Relaxed surfaces of TbLa3As4Au2 (R-3m)

Miller indices refer to the conventional cell with roughly a = 4.4 Å, c = 44.1 Å. A slab's termination, or an adsorbate's site, needn't be the most stable one. Unless it was free, the lattice is the bulk crystal's, which may come from another functional.

A (1 0 -1 10) slab (16 As, 8 Au, 12 La and 4 Tb atoms), relaxed in r2SCAN with the first 20 atoms held:
40
Lattice="4.3514 0 0 0 19.8882 0 0 0 25.3337" pbc="T T F"
As 2.176 6.537 10.742
Au 0 12.262 10.938
La 0 4.157 11.06
Tb 0 0 11.206
As 2.176 2.045 11.16
La 2.176 9.944 11.206
As 2.176 17.843 11.252
La 0 15.732 11.352
Au 0 7.626 11.474
As 2.176 13.352 11.67
As 0 8.917 13.663
Au 2.176 14.642 13.859
La 2.176 6.537 13.982
Tb 2.176 2.38 14.128
As 0 4.425 14.082
La 0 12.324 14.128
As 0 0.335 14.173
La 2.176 18.112 14.274
Au 2.176 10.006 14.396
As 0 15.732 14.592
As 0 4.057 7.798
La 2.176 1.817 8.14
Au 2.176 9.501 8.119
As 0 19.592 8.235
La 0 7.449 8.341
As 0 15.52 8.341
La 2.176 13.326 8.541
Tb 2.176 17.589 8.457
Au 2.176 5.004 8.665
As 0 11.058 8.651
As 2.176 11.211 16.683
Au 0 17.264 16.669
La 0 8.942 16.793
Tb 0 4.679 16.877
As 2.176 6.748 16.993
La 2.176 14.819 16.993
As 2.176 2.676 17.099
La 0 0.563 17.193
Au 0 12.767 17.215
As 2.176 18.211 17.536

A (10-17) slab (32 As, 16 Au, 24 La and 8 Tb atoms), relaxed in r2SCAN with the first 32 atoms held:
80
Lattice="8.7027 0 0 -2.1757 17.7502 0 0 0 28.7341" pbc="T T F"
As 0 3.759 12.229
As 4.351 3.759 12.229
La 2.176 6.159 12.307
La 6.527 6.159 12.307
As 0 8.259 12.556
As 4.351 8.259 12.556
Tb 2.176 10.283 12.847
Tb 6.527 10.283 12.847
As 0 12.308 13.139
As 4.351 12.308 13.139
La 2.176 14.407 13.388
La 6.527 14.407 13.388
As 0 16.807 13.465
As 4.351 16.807 13.465
Au 0 0.011 14.367
Au 4.351 0.011 14.367
La 2.176 2.342 14.484
La 6.527 2.342 14.484
Au 0 4.672 14.601
Au 4.351 4.672 14.601
As 2.176 5.626 15.503
As 6.527 5.626 15.503
La 0 8.026 15.581
La 4.351 8.026 15.581
As 2.176 10.126 15.829
As 6.527 10.126 15.829
Tb 0 12.15 16.121
Tb 4.351 12.15 16.121
As 2.176 14.174 16.412
As 6.527 14.174 16.412
La 0 16.274 16.661
La 4.351 16.274 16.661
Au 2.175 15.351 6.083
Au -0.001 0.605 8.017
La 0.132 16.441 8.039
La 4.219 16.441 8.039
Au 4.351 0.849 8.278
As 2.13 2.13 8.786
As 6.572 2.131 8.786
La 0 4.336 9.146
La 4.351 4.314 9.158
As 2.177 6.498 9.309
As 6.525 6.498 9.308
Tb 0 8.486 9.764
Tb 4.351 8.482 9.762
As 2.176 10.494 9.871
As 6.526 10.495 9.871
As 6.527 14.863 9.958
As 2.175 14.872 10.061
La 0.001 12.534 10.184
La 4.35 12.534 10.184
La 0 0.488 11.083
Au -0.028 15.85 11.096
Au 4.379 15.849 11.096
La 4.351 0.46 11.201
Au 2.175 2.767 11.304
Au 6.528 2.767 11.304
As 0 0.964 16.716
As 4.351 0.976 16.731
Au 2.152 1.908 17.72
Au 6.551 1.907 17.72
La 0 4.339 17.775
Au 2.172 6.741 17.819
Au 6.531 6.739 17.82
La 4.351 4.33 18.059
As 0 7.631 18.762
As 4.351 7.62 18.77
La 2.175 9.84 18.839
La 6.528 9.836 18.839
As 0 11.952 19.104
As 4.351 11.952 19.103
Tb 2.175 13.938 19.2
Tb 6.527 13.921 19.196
As 0.008 15.98 19.669
As 4.344 15.98 19.67
La 0 0.296 19.753
La 4.351 0.426 19.82
As 2.405 2.91 20.059
As 6.298 2.91 20.059
Au 0 3.207 20.586
